Relaxed structures: Pnma Na2S5(011) on I-4 Cu2ZnSnS4(001)

1 cell of Na2S5(011) on 4 of Cu2ZnSnS4(001), with [100] along [110]; the film is strained by +0.8% and −1.5% in the plane and +0.3% along its normal. The learned potential PET-MAD placed the film on the substrate, for up to three pairs of terminations. DFT then relaxed up to 6 Å on each side of the interface, with the rest of the substrate held and the rest of the film rigid, and the same atoms of each slab alone.

The interface (40 Cu, 32 Na, 160 S, 20 Sn and 20 Zn atoms), relaxed in r2SCAN+rVV10:
272
Lattice="5.3958 5.3958 0 -10.7916 10.7916 0 0 0 64" pbc="T T F"
Sn -2.011 4.812 7.599
Sn -7.406 10.207 7.599
Cu -0.123 2.827 8.518
Cu -5.519 8.223 8.518
S 1.45 4.235 8.717
S 3.944 6.588 8.718
S -3.946 9.631 8.717
S -1.452 11.983 8.718
S -4.053 4.078 8.819
S -1.204 6.821 8.8
S -9.449 9.474 8.819
S -6.6 12.217 8.8
Zn 2.673 2.724 9.889
Zn -2.723 8.12 9.889
Cu 0.039 0.103 9.99
Cu -5.357 5.498 9.99
Zn 2.616 7.963 9.974
Zn -2.779 13.358 9.974
Cu -0.026 5.345 10.051
Cu -5.422 10.74 10.051
S 4.023 4.155 11.335
S -1.373 9.551 11.335
S -1.45 4.073 11.405
S 1.371 6.588 11.424
S -3.949 6.685 11.389
S -6.846 9.469 11.405
S -4.024 11.984 11.424
S -9.345 12.081 11.389
Sn 0.007 2.693 12.731
Sn -5.389 8.089 12.731
Sn -0.009 8.102 12.715
Sn -5.405 13.498 12.715
Cu -2.689 5.389 12.773
Cu 2.738 5.356 12.767
Cu -8.085 10.785 12.773
Cu -2.658 10.752 12.767
S -3.968 4.091 14.165
S 1.427 4.091 14.165
S -1.427 6.701 14.165
S 3.968 6.701 14.165
S -9.364 9.486 14.165
S -3.968 9.486 14.165
S -6.823 12.097 14.165
S -1.428 12.097 14.165
Zn 0 0 15.465
Cu -2.698 2.698 15.465
Cu 2.698 2.698 15.465
Zn -5.396 5.396 15.465
Zn 0 5.396 15.465
Cu -8.094 8.094 15.465
Cu -2.698 8.094 15.465
Zn -5.396 10.792 15.465
S 1.305 1.428 16.765
S -1.305 3.968 16.765
S -4.091 6.823 16.765
S 1.305 6.823 16.765
S -6.701 9.364 16.765
S -1.305 9.364 16.765
S -4.091 12.219 16.765
S -6.701 14.76 16.765
Cu 0 2.698 18.157
Sn -2.698 5.396 18.157
Sn 2.698 5.396 18.157
Cu -5.396 8.094 18.157
Cu 0 8.094 18.157
Sn -8.094 10.792 18.157
Sn -2.698 10.792 18.157
Cu -5.396 13.489 18.157
S -1.27 1.393 19.549
S 1.27 4.003 19.549
S -6.666 6.789 19.549
S -1.27 6.789 19.549
S -4.125 9.399 19.549
S 1.27 9.399 19.549
S -6.666 12.184 19.549
S -4.125 14.795 19.549
Cu 0 0 20.849
Zn -2.698 2.698 20.849
Zn 2.698 2.698 20.849
Cu -5.396 5.396 20.849
Cu 0 5.396 20.849
Zn -8.094 8.094 20.849
Zn -2.698 8.094 20.849
Cu -5.396 10.792 20.849
S -1.393 4.125 22.149
S 4.003 4.125 22.149
S -4.003 6.666 22.149
S 1.393 6.666 22.149
S -6.789 9.521 22.149
S -1.393 9.521 22.149
S -9.399 12.062 22.149
S -4.003 12.062 22.149
Sn 0 2.698 23.542
Cu -2.698 5.396 23.542
Cu 2.698 5.396 23.542
Sn -5.396 8.094 23.542
Sn 0 8.094 23.542
Cu -8.094 10.792 23.542
Cu -2.698 10.792 23.542
Sn -5.396 13.489 23.542
S -3.968 4.091 24.934
S 1.427 4.091 24.934
S -1.427 6.701 24.934
S 3.968 6.701 24.934
S -9.364 9.486 24.934
S -3.968 9.486 24.934
S -6.823 12.097 24.934
S -1.428 12.097 24.934
Zn 0 0 26.234
Cu -2.698 2.698 26.234
Cu 2.698 2.698 26.234
Zn -5.396 5.396 26.234
Zn 0 5.396 26.234
Cu -8.094 8.094 26.234
Cu -2.698 8.094 26.234
Zn -5.396 10.792 26.234
S 1.305 1.428 27.534
S -1.305 3.968 27.534
S -4.091 6.823 27.534
S 1.305 6.823 27.534
S -6.701 9.364 27.534
S -1.305 9.364 27.534
S -4.091 12.219 27.534
S -6.701 14.76 27.534
Cu 0.008 2.7 28.831
Sn 2.678 5.4 28.903
Sn -8.129 10.772 28.936
Cu -5.437 13.437 28.901
Sn -2.663 5.407 28.957
Cu -5.383 8.096 28.977
Cu 0.017 8.109 28.964
Sn -2.681 10.792 28.966
S -1.3 1.481 30.168
S 1.153 4.042 30.198
S -6.761 12.244 30.324
S -4.164 14.714 30.305
S -1.186 6.738 30.369
S -6.612 6.752 30.419
S -4.07 9.377 30.402
S 1.305 9.409 30.362
Cu 5.17 5.261 31.371
Cu -5.511 10.777 31.547
Zn 2.519 2.814 31.563
Zn -2.712 13.434 31.63
Zn -2.537 8.087 31.726
Zn 2.725 8.061 31.682
Cu 0.112 5.332 31.791
Cu -5.23 5.49 31.822
S 1.093 1.293 32.624
S 3.546 4.565 32.764
S -0.665 9.005 32.815
S 2.016 6.108 32.944
S -4.398 12.296 32.88
S -6.798 9.473 33
S -1.443 4.162 33.073
S -3.897 6.822 33.146
Cu -7.919 11.238 33.606
S -3.26 10.916 33.96
Sn -0.64 2.135 34.293
Cu -2.387 5.732 34.611
Sn -5.008 8.564 34.556
S -1.155 9.049 34.838
Na -4.625 14.282 34.767
S 1.79 3.758 35.036
S -7.969 12.621 35.344
S -0.816 7.151 35.568
S -2.826 11.898 35.807
S 0.434 4.126 36.535
S -3.34 4.771 36.592
S -6.374 13.005 36.58
Na -3.09 7.885 37.096
S -8.992 10.058 37.108
Na 4.171 4.892 37.19
Na 1.585 7.421 37.166
Na -0.573 10.663 37.248
S -3.375 10.729 37.417
Na -6.17 10.357 37.476
Na 1.538 1.888 37.881
S 1.527 4.804 38.139
S -2.279 5.444 38.281
S -5.919 7.759 38.567
S -1.131 1.869 38.731
S -4.298 14.346 38.716
S -4.243 7.792 39.773
S -3.547 5.836 39.888
S -0.954 8.774 39.904
S -7.461 13.043 39.942
S 4.205 5.653 40.024
Na -2.81 12.212 40.001
Na -0.218 4.16 40.134
S 0.938 7.967 40.121
S -10.055 10.307 40.24
S -6.664 11.145 40.214
S 1.908 2.553 41.416
S -1.266 10.184 41.417
S 0.832 6.414 41.487
S -5.064 11.323 41.51
S -1.604 3.478 42.408
S -7.537 8.376 42.392
Na -1.819 6.423 42.496
Na -5.086 13.959 42.497
Na 3.346 6.083 42.734
Na -4.753 8.778 42.73
Na 0.987 8.989 42.968
Na -7.681 11.141 42.969
S 2.913 3.289 43.059
S -1.969 9.186 43.075
S -0.606 4.236 44.046
S -4.444 6.229 43.951
S -10.323 11.155 43.976
S -2.845 12.766 44.047
S -2.887 6.42 45.276
S 0.582 7.31 45.281
S -5.985 11.535 45.279
S -5.116 14.96 45.269
Na 1.387 2.65 45.404
Na -1.314 10.736 45.407
S -2.023 4.548 45.534
S 2.496 6.522 45.542
S -8.604 8.762 45.535
S -5.143 9.656 45.534
S 2.314 4.932 46.835
S 0.216 8.702 46.765
S -7.402 11.862 46.764
S -3.582 9.841 46.858
S -6.055 6.894 47.74
S -0.122 1.996 47.756
Na -0.337 4.941 47.844
Na -3.604 12.477 47.845
Na -3.271 7.296 48.078
Na -5.963 15.392 48.082
Na 2.469 7.507 48.316
Na -6.198 9.659 48.317
S -0.487 7.704 48.423
S -6.397 12.598 48.407
S -2.962 4.747 49.299
S -8.841 9.672 49.324
S 0.876 2.754 49.394
S -1.363 11.284 49.395
S -1.385 4.936 50.613
S 2.048 5.824 50.598
S -4.486 10.106 50.621
S -3.605 13.483 50.626
S -3.693 8.204 50.833
Na 0.165 9.244 50.77
Na -7.958 11.981 50.806
S -0.541 3.062 50.886
S 3.922 5.009 50.913
S -7.106 7.267 50.901
S 1.701 7.245 52.088
S -5.872 10.419 52.131
S -2.155 8.342 52.197
S -7.087 14.281 52.296
S -4.604 5.359 53.121
S -9.512 11.344 53.225
Na 1.01 3.552 53.28
Na -2.06 10.939 53.255
Na -4.502 13.941 53.306
Na -1.825 5.786 53.369
Na -4.733 8.101 53.548
S 0.941 6.318 53.742
Na 3.817 6.152 53.757
S -4.853 11.121 53.799
S -7.412 8.095 54.53
S -1.483 3.38 54.702
S 0.164 9.886 54.894
S -8.636 12.214 54.875
Na -6.733 10.388 55.62
S -2.006 12.154 56.12
S -0.08 3.496 56.182
S -5.488 5.991 56.273
S 0.748 1.641 56.411

The strained slab of Pnma Na2S5(011) alone (32 Na and 80 S atoms), relaxed in r2SCAN+rVV10:
112
Lattice="5.3958 5.3958 0 -10.7916 10.7916 0 0 0 35.84" pbc="T T F"
S -2.389 10.09 6.946
S 2.006 3.9 7.071
S -0.536 9.274 7.148
S -8.04 12.77 7.217
Na -4.368 13.44 7.655
S 0.491 4.166 8.436
S -2.59 11.528 8.467
S -0.633 7.886 8.664
S -6.678 12.76 8.796
Na -3.268 7.79 9.514
S -9.069 9.918 9.533
S -3.082 4.907 9.594
Na 4.1 4.655 9.716
Na 1.786 7.555 9.946
Na -6.255 10.257 10.007
Na 1.54 1.915 10.067
Na -0.448 10.377 10.052
S -3.453 10.637 10.128
S 1.374 4.769 10.22
S -5.91 7.672 11.028
S -1.058 1.837 11.135
S -2.158 5.71 11.237
S -4.406 14.268 11.173
S -4.379 7.911 12.406
S -0.964 8.806 12.436
S -7.53 13.035 12.428
S 4.199 5.659 12.462
Na -2.807 12.207 12.508
Na -0.154 4.158 12.553
S -3.568 6.036 12.732
S 0.943 8.036 12.701
S -10.094 10.254 12.692
S -6.697 11.155 12.723
S 1.871 2.573 13.928
S -1.303 10.205 13.93
S 0.795 6.434 13.999
S -5.102 11.344 14.022
S -1.641 3.499 14.92
S -7.574 8.396 14.904
Na -1.856 6.443 15.008
Na -5.123 13.979 15.009
Na 3.309 6.103 15.246
Na -4.79 8.798 15.242
Na 0.95 9.01 15.48
Na -7.718 11.161 15.481
S 2.875 3.309 15.572
S -2.006 9.207 15.588
S -4.481 6.249 16.463
S -10.36 11.175 16.488
S -0.643 4.257 16.559
S -2.882 12.786 16.559
S -2.924 6.441 17.788
S 0.544 7.33 17.793
S -6.022 11.555 17.791
S -5.153 14.981 17.781
Na 1.35 2.671 17.916
Na -1.351 10.756 17.919
S -2.061 4.568 18.047
S -8.641 8.783 18.047
S -5.18 9.676 18.046
S 2.459 6.542 18.054
S 2.277 4.952 19.348
S 0.179 8.723 19.277
S -7.439 11.883 19.276
S -3.619 9.862 19.37
S -0.159 2.017 20.268
S -6.092 6.914 20.252
Na -0.374 4.961 20.356
Na -3.641 12.497 20.357
Na -3.308 7.316 20.59
Na -6 15.412 20.595
Na 2.432 7.528 20.828
Na -6.236 9.679 20.829
S -0.524 7.725 20.936
S -6.434 12.619 20.92
S -2.999 4.767 21.811
S -8.878 9.693 21.836
S 0.839 2.775 21.907
S -1.4 11.304 21.907
S -1.422 4.956 23.125
S 2.01 5.844 23.11
S -4.523 10.127 23.134
S -3.642 13.503 23.138
S -3.731 8.224 23.345
Na 0.127 9.265 23.282
Na -7.996 12.002 23.318
S -0.578 3.082 23.398
S 3.885 5.029 23.426
S -7.144 7.288 23.413
S 1.663 7.265 24.6
S -5.909 10.44 24.643
S -2.193 8.362 24.71
S -7.124 14.302 24.809
S -4.641 5.379 25.633
S -9.549 11.364 25.737
Na 0.973 3.572 25.792
Na -2.097 10.959 25.767
Na -4.539 13.961 25.819
Na -1.863 5.806 25.881
Na -4.771 8.122 26.061
Na 3.78 6.172 26.269
S 0.904 6.338 26.255
S -4.89 11.142 26.311
S -7.449 8.115 27.042
S -1.52 3.401 27.214
S 0.126 9.906 27.407
S -8.674 12.234 27.387
Na -6.77 10.408 28.133
S -2.044 12.174 28.632
S -0.117 3.517 28.694
S -5.525 6.011 28.785
S 0.711 1.661 28.924

The interface (40 Cu, 32 Na, 160 S, 20 Sn and 20 Zn atoms), relaxed in r2SCAN+rVV10:
272
Lattice="5.3958 5.3958 0 -10.7916 10.7916 0 0 0 64" pbc="T T F"
Cu 2.668 2.717 7.253
Cu -2.728 8.113 7.253
Zn 0.033 10.752 7.425
Zn -5.362 16.148 7.425
S -1.291 3.99 7.813
S 1.276 6.786 7.808
S -6.687 9.386 7.813
S -4.12 12.182 7.808
S 1.306 1.464 8.208
S -4.09 6.859 8.208
S -1.312 9.31 8.204
S -6.708 14.706 8.204
Cu -0.228 2.874 9.425
Sn -2.445 5.202 9.4
Sn 2.458 5.595 9.39
Cu 0.237 7.917 9.422
Cu -5.623 8.27 9.425
Sn -7.841 10.598 9.4
Sn -2.937 10.991 9.39
Cu -5.159 13.313 9.422
S -1.304 1.371 10.796
S 1.247 4.002 10.794
S -6.7 6.767 10.796
S -1.238 6.794 10.8
S -4.149 9.398 10.794
S 1.303 9.428 10.792
S -6.633 12.189 10.8
S -4.093 14.824 10.792
Zn -2.701 2.701 12.102
Zn 2.698 2.699 12.074
Cu 0.001 5.392 12.117
Cu 5.391 5.397 12.085
Zn -8.097 8.097 12.102
Zn -2.698 8.095 12.074
Cu -5.395 10.788 12.117
Cu -0.005 10.793 12.085
S -1.393 4.125 13.393
S 4.003 4.125 13.393
S -4.003 6.666 13.393
S 1.393 6.666 13.393
S -6.789 9.521 13.393
S -1.393 9.521 13.393
S -9.399 12.062 13.393
S -4.003 12.062 13.393
Sn 0 2.698 14.785
Cu -2.698 5.396 14.785
Cu 2.698 5.396 14.785
Sn -5.396 8.094 14.785
Sn 0 8.094 14.785
Cu -8.094 10.792 14.785
Cu -2.698 10.792 14.785
Sn -5.396 13.489 14.785
S -3.968 4.091 16.178
S 1.427 4.091 16.178
S -1.427 6.701 16.178
S 3.968 6.701 16.178
S -9.364 9.486 16.178
S -3.968 9.486 16.178
S -6.823 12.097 16.178
S -1.428 12.097 16.178
Zn 0 0 17.477
Cu -2.698 2.698 17.477
Cu 2.698 2.698 17.477
Zn -5.396 5.396 17.477
Zn 0 5.396 17.477
Cu -8.094 8.094 17.477
Cu -2.698 8.094 17.477
Zn -5.396 10.792 17.477
S 1.305 1.428 18.777
S -1.305 3.968 18.777
S -4.091 6.823 18.777
S 1.305 6.823 18.777
S -6.701 9.364 18.777
S -1.305 9.364 18.777
S -4.091 12.219 18.777
S -6.701 14.76 18.777
Cu 0 2.698 20.17
Sn -2.698 5.396 20.17
Sn 2.698 5.396 20.17
Cu -5.396 8.094 20.17
Cu 0 8.094 20.17
Sn -8.094 10.792 20.17
Sn -2.698 10.792 20.17
Cu -5.396 13.489 20.17
S -1.27 1.393 21.562
S 1.27 4.003 21.562
S -6.666 6.789 21.562
S -1.27 6.789 21.562
S -4.125 9.399 21.562
S 1.27 9.399 21.562
S -6.666 12.184 21.562
S -4.125 14.795 21.562
Cu 0 0 22.862
Zn -2.698 2.698 22.862
Zn 2.698 2.698 22.862
Cu -5.396 5.396 22.862
Cu 0 5.396 22.862
Zn -8.094 8.094 22.862
Zn -2.698 8.094 22.862
Cu -5.396 10.792 22.862
S -1.393 4.125 24.162
S 4.003 4.125 24.162
S -4.003 6.666 24.162
S 1.393 6.666 24.162
S -6.789 9.521 24.162
S -1.393 9.521 24.162
S -9.399 12.062 24.162
S -4.003 12.062 24.162
Sn 0 2.698 25.554
Cu -2.698 5.396 25.554
Cu 2.698 5.396 25.554
Sn -5.396 8.094 25.554
Sn 0 8.094 25.554
Cu -8.094 10.792 25.554
Cu -2.698 10.792 25.554
Sn -5.396 13.489 25.554
S -3.968 4.091 26.947
S 1.427 4.091 26.947
S -1.427 6.701 26.947
S 3.968 6.701 26.947
S -9.364 9.486 26.947
S -3.968 9.486 26.947
S -6.823 12.097 26.947
S -1.428 12.097 26.947
Zn -10.765 10.812 28.241
Cu -8.068 13.505 28.228
Zn 0.005 5.424 28.252
Cu -2.703 8.088 28.256
Cu 2.696 8.094 28.262
Zn -5.415 10.782 28.261
Zn -0.017 10.769 28.267
Cu -2.706 13.484 28.261
S 1.275 1.518 29.512
S -4.151 6.876 29.545
S -6.57 14.662 29.502
S -1.37 4.051 29.554
S 1.347 6.796 29.587
S -1.231 9.257 29.58
S -6.781 9.422 29.566
S -4.068 12.174 29.552
Cu 0.101 2.966 30.917
Sn 2.83 5.281 30.858
Sn -2.737 10.645 30.91
Sn -2.761 5.484 30.971
Cu -5.459 8.206 31
Sn -8.148 10.93 30.973
Cu 0.075 7.98 31.127
Cu -5.347 13.369 31.061
S -1.179 1.441 32.098
S -1.208 11.987 32.206
S 1.538 3.937 32.403
S -3.955 9.216 32.431
S -4.131 14.866 32.374
Cu 0.121 5.508 32.501
S -1.485 6.888 32.525
S 1.2 9.567 32.499
S -6.833 12.313 32.46
Cu -5.46 10.702 32.579
Zn 2.331 7.706 32.891
Zn -7.697 8.365 32.949
Na -2.519 5.399 34.868
S 4.002 5.732 34.95
S -5.544 6.986 34.974
S -6.522 8.905 34.997
S 2.059 6.71 35.068
S 2.228 8.363 36.309
S -8.047 8.84 36.365
S 4.216 4.526 36.55
S -4.323 6.911 36.61
S -0.705 5.906 37.197
Na -0.499 2.964 37.315
Na -2.816 11.59 37.271
S -5.692 11.796 37.348
Na -0.289 8.733 37.735
Na -8.469 11.344 37.694
Na 2.02 5.815 37.977
Na -5.608 9.097 38.003
S 4.911 5.665 38.144
S -5.43 6.134 38.176
S -1.76 5.196 38.844
S 1.979 3.149 38.891
S -2.895 9.08 38.868
S -4.921 12.786 38.975
S 0.403 3.02 40.224
S -2.706 10.621 40.244
S 2.402 7.508 40.255
S -7.256 8.64 40.262
S -0.405 4.918 40.397
Na -3.768 6.788 40.373
Na -6.483 14.827 40.37
S 0.516 8.328 40.525
S -8.026 10.551 40.501
S -4.594 11.421 40.515
S 2.713 6.093 41.743
S -5.843 8.315 41.745
S 0.692 9.913 41.837
S -9.614 10.413 41.814
S -2.255 7.44 42.719
S -7.153 13.373 42.735
Na -2.068 4.495 42.824
Na -4.209 13.158 42.823
Na 0.847 2.136 43.062
Na -1.854 10.224 43.057
Na 0.509 7.296 43.296
Na -7.038 10.568 43.295
S 3.449 7.098 43.387
S -6.841 7.612 43.403
S 0.523 4.654 44.303
S -4.402 10.533 44.278
S -3.261 6.736 44.374
S -6.395 14.371 44.374
S -1.067 4.465 45.596
S 0.904 8.992 45.606
S -8.717 10.163 45.608
S -4.211 12.09 45.603
Na 2.81 5.573 45.731
Na -5.291 8.267 45.734
S 1.286 1.286 45.869
S -1.869 6.373 45.862
S -0.976 9.834 45.861
S -6.084 12.954 45.861
S 1.231 7.575 47.091
S -7.325 9.797 47.093
S -0.304 1.104 47.163
S -0.79 11.395 47.185
S 2.157 4.063 48.083
S -3.737 8.922 48.067
Na -3.55 5.977 48.172
Na -5.691 14.64 48.171
Na -0.635 3.618 48.41
Na -3.336 11.706 48.405
Na -0.973 8.778 48.644
Na -8.52 12.05 48.643
S 1.967 8.58 48.735
S -8.323 9.094 48.751
S -5.884 12.015 49.626
S 2.914 5.061 49.722
S -0.959 6.136 49.651
S -4.743 8.218 49.722
S 0.588 0.837 50.925
S -0.525 10.491 50.949
S -5.695 13.592 50.94
S -2.544 5.976 50.953
Na 1.35 7.018 51.133
Na -6.783 9.746 51.097
S -0.227 2.712 51.241
S 3.222 3.644 51.214
S -3.364 7.871 51.228
S -2.427 11.284 51.16
S -8.783 11.282 52.415
S -0.212 9.105 52.458
S -2.29 12.822 52.525
S -1.746 2.494 52.624
S -5.272 10.373 53.448
Na -2.086 5.079 53.633
Na 3.712 5.196 53.607
S 0.713 5.465 53.552
Na -5.088 7.521 53.582
Na -4.845 13.152 53.696
Na -2.53 10.244 53.876
Na 0.916 2.607 54.084
S 0.49 10.124 54.126
S -9.71 10.522 54.069
S -2.537 7.565 54.857
S -7.251 13.494 55.029
S 1.582 6.341 55.202
S -6.141 9.745 55.222
Na -0.243 8.244 55.948
S -3.873 7.575 56.447
S 3.657 4.105 56.509
S -4.641 9.489 56.6
S 1.801 4.933 56.739
